Relaxed structures from a DFT study of the gas-phase oxidative addition Rh(MeCp) + NH3 → RhH(MeCp)(NH2)

They can include metastable forms and fragments. Learned potentials proposed many of the starting structures.

A free molecule (6 C, 10 H, 1 N and 1 Rh atoms, singlet), relaxed in ωB97X-D3(BJ):
18
pbc="F F F"
Rh 0.533 0.103 0.938
C 0.065 -1.36 -1.915
H -0.633 -1.444 -2.765
H 1.024 -0.981 -2.296
H 0.231 -2.366 -1.505
C -0.493 -0.446 -0.867
C -1.3 -0.825 0.248
H -1.551 -1.846 0.531
C -1.605 0.352 0.984
H -2.177 0.401 1.91
C -1.108 1.491 0.235
H -1.198 2.534 0.539
C -0.441 1.008 -0.895
H 0.084 1.602 -1.644
H 0.966 -1.117 1.82
N 2.193 0.82 1.462
H 2.861 0.357 2.059
H 2.551 1.718 1.161

The reactants' complex (6 C, 10 H, 1 N and 1 Rh atoms, triplet), relaxed in ωB97X-D3(BJ):
18
pbc="F F F"
Rh -0.232 -0.433 0.923
C -1.402 0.201 -2.139
H -2.054 -0.685 -2.114
H -1.995 1.068 -1.81
H -1.109 0.373 -3.189
C -0.193 0.009 -1.267
C 0.477 -1.232 -1.011
H 0.177 -2.206 -1.4
C 1.655 -0.956 -0.242
H 2.391 -1.689 0.089
C 1.714 0.449 -0.023
H 2.495 0.978 0.525
C 0.579 1.045 -0.649
H 0.348 2.11 -0.686
N -0.668 0.162 2.99
H -0.102 0.97 3.223
H -1.64 0.413 3.131
H -0.441 -0.576 3.649
